Relaxed point defects in TaNbO4 (I41/a)

Each is one defect in a periodic cell, named by the atoms that it adds and removes. Nearby atoms may have rearranged, and its site needn't be the most stable one. Unless it was free, the lattice is the bulk crystal's, which may come from another functional.

O in place of one Nb atom (Nb15O65Ta16, charge +1), loosely relaxed in r2SCAN:
96
Lattice="-6.8409 -6.8409 -3.0058 -6.8409 6.8409 -3.0058 0 0 -12.0232" pbc="T T T"
O -11.703 1.288 -17.087
O -12.073 -0.38 -15.528
Ta -11.947 1.62 -15.373
O -7.337 -5.136 -15.209
O -7.222 1.78 -15.09
O -10.433 -2.001 -14.976
O -9.912 1.774 -15.018
O -6.685 5.157 -14.899
Nb -8.429 -1.708 -14.826
Nb -11.896 -1.449 -13.751
Nb -8.348 -5.235 -13.653
Ta -5.134 4.874 -13.68
O -8.621 -0.099 -13.576
O -8.561 3.785 -13.566
Nb -5.476 -1.587 -13.512
O -5.146 0.449 -13.486
O -8.484 -3.287 -13.376
Ta -8.48 1.848 -13.4
O -5.085 2.983 -13.37
O -11.9 0.442 -13.333
O -5.363 -3.375 -13.21
Ta -8.496 -1.667 -12.202
Nb -1.899 -1.66 -12.193
O -10.009 1.871 -12.156
O -7.132 -5.18 -12.058
O -6.988 1.73 -12.089
O -3.046 1.695 -12.097
O -10.629 -1.634 -12.025
O -3.818 -1.633 -11.95
O -6.579 4.69 -11.904
Ta -8.467 5.086 -11.931
O -6.584 -1.505 -11.764
Ta -5.005 1.653 -11.797
O -5.116 -3.802 -10.706
O -8.614 -3.084 -10.661
Nb -8.534 1.607 -10.681
Ta -11.993 -1.585 -10.516
O -8.677 -0.327 -10.489
O -5.056 0.177 -10.49
O -5.036 3.185 -10.521
Ta -8.555 -5.005 -10.449
O -1.649 -0.376 -10.415
O -11.98 0.402 -10.421
O -8.623 3.621 -10.387
Ta -5.147 -1.903 -10.3
O -7.053 -5.028 -9.166
O -10.651 -1.789 -9.116
O -6.734 -1.779 -9.115
O -7.066 1.7 -9.068
Nb -4.97 1.722 -9.084
O -6.443 5.218 -9.062
O -3.573 -1.771 -9.029
O -9.998 1.676 -9.002
O -3.019 1.656 -9.047
Nb -5.112 -4.82 -8.929
Nb -8.658 -1.746 -8.88
Ta -11.982 1.616 -8.651
Ta -8.503 1.862 -7.755
Nb -5.152 -1.891 -7.679
O -1.597 -0.188 -7.685
O -11.958 0.117 -7.577
O -5.227 0.191 -7.574
O -8.553 -0.17 -7.506
O -5.205 3.192 -7.53
O -8.535 3.817 -7.543
O -8.555 -3.233 -7.334
O -5.109 -3.835 -7.199
Ta -8.481 -1.648 -6.155
Nb -1.644 -1.627 -6.158
Ta -5.27 1.625 -6.236
O -3.257 1.701 -6.178
O -9.719 1.824 -6.236
O -3.657 -1.562 -6.052
O -7.223 1.695 -6.125
O -6.586 5.157 -6.112
O -7.124 -5.153 -6.014
O -6.517 -1.657 -5.966
O -10.438 -1.687 -5.859
O -5.233 3.038 -4.811
Ta -8.583 -4.964 -4.725
Nb -1.741 1.646 -4.727
O -5.09 -3.637 -4.589
Ta -5.014 -1.716 -4.616
O -5.137 0.385 -4.641
Nb -8.84 1.612 -4.63
O -8.508 3.649 -4.565
O -8.473 -3.057 -4.541
O -8.547 -0.307 -4.52
O -1.726 -0.307 -4.45
Nb -5.171 4.977 -4.315
O -6.459 -1.574 -3.264
O -3.776 -1.643 -3.059
Nb -5.252 1.905 -3.088
O -3.203 1.777 -3.039
Ta -1.75 -1.688 -2.889
O -1.729 -0.165 -1.596

O in place of one Nb atom (Nb15O65Ta16, charge +3), loosely relaxed in r2SCAN:
96
Lattice="-6.8409 -6.8409 -3.0058 -6.8409 6.8409 -3.0058 0 0 -12.0232" pbc="T T T"
O -11.847 1.013 -17.195
O -12.39 -0.057 -16.324
O -10.542 -1.706 -15.146
O -7.396 -5.183 -14.979
O -10.118 1.687 -15.027
Nb -8.73 4.893 -14.995
Nb -8.428 -1.666 -14.855
O -6.987 1.829 -14.927
Ta -5.14 4.838 -13.76
Ta -8.562 1.894 -13.691
Nb -11.754 -1.555 -13.637
Nb -5.461 -1.628 -13.551
O -11.952 0.403 -13.594
O -8.615 -3.262 -13.492
O -8.608 -0.065 -13.469
O -5.132 0.373 -13.467
O -5.275 -3.489 -13.403
O -5.052 2.958 -13.349
O -8.52 3.806 -13.271
Ta -5.18 -5.144 -12.38
Ta -8.447 -1.667 -12.252
O -7.178 -5.113 -11.99
O -3.822 -1.733 -12.023
O -10.605 -1.626 -12.015
O -3.096 1.606 -12.017
O -7.083 1.689 -12.039
O -9.931 1.791 -11.985
O -6.444 5.032 -11.978
O -6.533 -1.605 -11.818
Ta -5.069 1.611 -11.848
Ta -8.407 5.187 -11.777
O -5.14 -3.798 -10.805
O -8.628 -3.025 -10.738
Nb -8.484 1.555 -10.651
O -5.054 3.181 -10.566
O -8.599 -0.371 -10.518
O -1.681 -0.426 -10.475
O -5.102 0.154 -10.507
O -11.938 0.381 -10.475
O -8.518 3.656 -10.476
Ta -12.014 -1.589 -10.44
Nb -1.719 1.571 -10.397
Ta -8.575 -4.931 -10.321
Ta -5.087 -1.883 -10.316
Nb -5.065 -4.861 -9.093
O -6.68 -1.865 -9.118
O -10.595 -1.801 -9.129
O -3.515 -1.681 -9.063
Nb -5.186 1.706 -9.067
Nb -8.433 5.176 -9.062
O -7.002 -4.993 -9.002
O -9.896 1.631 -8.982
O -7.211 1.684 -9.036
O -6.401 5.198 -9.04
Nb -8.614 -1.952 -8.948
O -3.14 1.647 -8.942
Ta -11.952 1.6 -8.767
Nb -8.581 -4.926 -7.696
Nb -5.079 -1.927 -7.709
O -11.97 0.113 -7.669
O -5.219 0.157 -7.595
O -1.582 -0.122 -7.501
O -5.182 3.187 -7.55
O -8.554 3.723 -7.508
O -8.546 -0.377 -7.439
Ta -8.674 1.646 -7.428
O -5.066 -3.887 -7.317
O -8.547 -2.99 -7.215
Ta -5.241 1.607 -6.271
O -3.623 -1.604 -6.059
O -7.188 1.706 -6.063
O -3.279 1.702 -6.067
O -6.612 5.167 -6.145
O -6.506 -1.67 -6.03
O -9.769 1.798 -6.001
O -7.128 -5.146 -5.924
O -10.43 -1.633 -5.95
Ta -8.473 -1.574 -5.748
O -5.188 3.019 -4.814
O -5.049 -3.658 -4.672
Ta -5.024 -1.736 -4.693
O -8.584 3.884 -4.742
O -5.122 0.376 -4.636
Ta -8.464 -5.18 -4.494
O -8.528 -3.126 -4.498
O -1.691 -0.149 -4.511
O -8.506 -0.153 -4.427
Nb -8.526 1.931 -4.313
Nb -5.149 4.97 -4.341
O -6.46 -1.625 -3.282
Ta -1.809 -1.592 -3.18
O -3.809 -1.613 -3.111
Nb -5.023 1.902 -3.127
O -6.721 4.93 -2.998
O -3.072 1.773 -2.918
O -1.76 -0.353 -1.583

O in place of one Nb atom (Nb15O65Ta16, charge -1), loosely relaxed in r2SCAN:
96
Lattice="-6.8409 -6.8409 -3.0058 -6.8409 6.8409 -3.0058 0 0 -12.0232" pbc="T T T"
O -11.94 1.069 -17.219
O -12.386 -0.048 -16.368
O -10.59 -1.695 -15.097
O -10.193 1.678 -15.055
O -7.456 -5.18 -14.97
Nb -8.714 4.884 -14.986
Nb -8.524 -1.672 -14.891
O -6.985 1.865 -14.913
Ta -8.612 1.895 -13.765
Ta -5.09 4.828 -13.767
Nb -5.428 -1.607 -13.59
Nb -12.055 -1.549 -13.574
O -12.047 0.425 -13.579
O -8.652 -3.24 -13.479
O -8.629 -0.083 -13.515
O -5.174 0.365 -13.459
O -5.317 -3.485 -13.405
O -5.025 2.951 -13.336
O -8.56 3.799 -13.286
Ta -5.257 -5.136 -12.39
Ta -8.403 -1.653 -12.275
O -7.176 1.7 -12.231
O -6.451 5.004 -12.194
O -3.804 -1.756 -12.062
O -10.503 -1.6 -12.057
O -7.239 -5.093 -12.033
O -3.156 1.61 -12.022
O -9.848 1.774 -11.983
O -6.499 -1.618 -11.831
Ta -5.249 1.635 -11.789
Ta -8.366 5.171 -11.756
O -5.138 -3.807 -10.797
O -8.597 -3.002 -10.734
Ta -11.824 -1.607 -10.606
O -8.515 -0.366 -10.526
O -1.717 -0.411 -10.467
O -5.019 0.08 -10.508
O -11.887 0.373 -10.455
Nb -8.241 1.558 -10.528
O -5.169 3.271 -10.539
O -8.424 3.583 -10.488
Nb -1.87 1.567 -10.424
Ta -8.559 -4.92 -10.306
Ta -5.047 -1.887 -10.312
Nb -5.247 1.687 -9.172
Nb -4.951 -4.86 -9.079
O -6.656 -1.862 -9.123
O -10.565 -1.797 -9.079
Nb -8.448 5.184 -9.146
O -6.954 -4.982 -9.01
O -3.477 -1.722 -9.016
O -9.899 1.614 -8.971
Nb -8.597 -1.968 -8.935
O -3.157 1.704 -8.899
Ta -11.954 1.582 -8.762
O -7.209 1.684 -8.768
O -6.495 5.226 -8.795
Nb -8.558 -4.93 -7.71
Nb -5.072 -1.933 -7.713
O -11.937 0.117 -7.639
O -5.171 0.161 -7.599
O -1.612 -0.068 -7.515
O -5.127 3.185 -7.542
O -8.605 3.721 -7.497
O -8.541 -0.382 -7.412
Ta -8.739 1.633 -7.409
O -5.049 -3.892 -7.301
O -8.489 -2.997 -7.207
Ta -5.252 1.605 -6.293
Ta -8.433 5.238 -6.22
O -3.664 -1.632 -6.057
O -3.285 1.715 -6.061
O -6.522 5.167 -6.112
O -6.471 -1.675 -6.038
O -10.362 -1.645 -5.96
O -7.192 1.716 -6.032
O -9.814 1.79 -5.955
O -7.119 -5.169 -5.908
Ta -8.413 -1.583 -5.718
O -5.176 3.012 -4.819
O -8.614 3.906 -4.757
O -5.04 -3.672 -4.664
O -5.126 0.382 -4.653
Ta -4.984 -1.739 -4.605
O -8.53 -3.161 -4.507
O -1.739 -0.151 -4.52
O -8.49 -0.131 -4.428
Nb -8.556 1.953 -4.312
Nb -5.102 4.955 -4.317
O -6.506 -1.64 -3.325
O -3.784 -1.597 -3.1
Nb -5.043 1.915 -3.117
O -6.716 4.928 -3.039
O -3.083 1.768 -2.931
O -1.744 -0.354 -1.607
Ta -1.665 1.635 -1.484
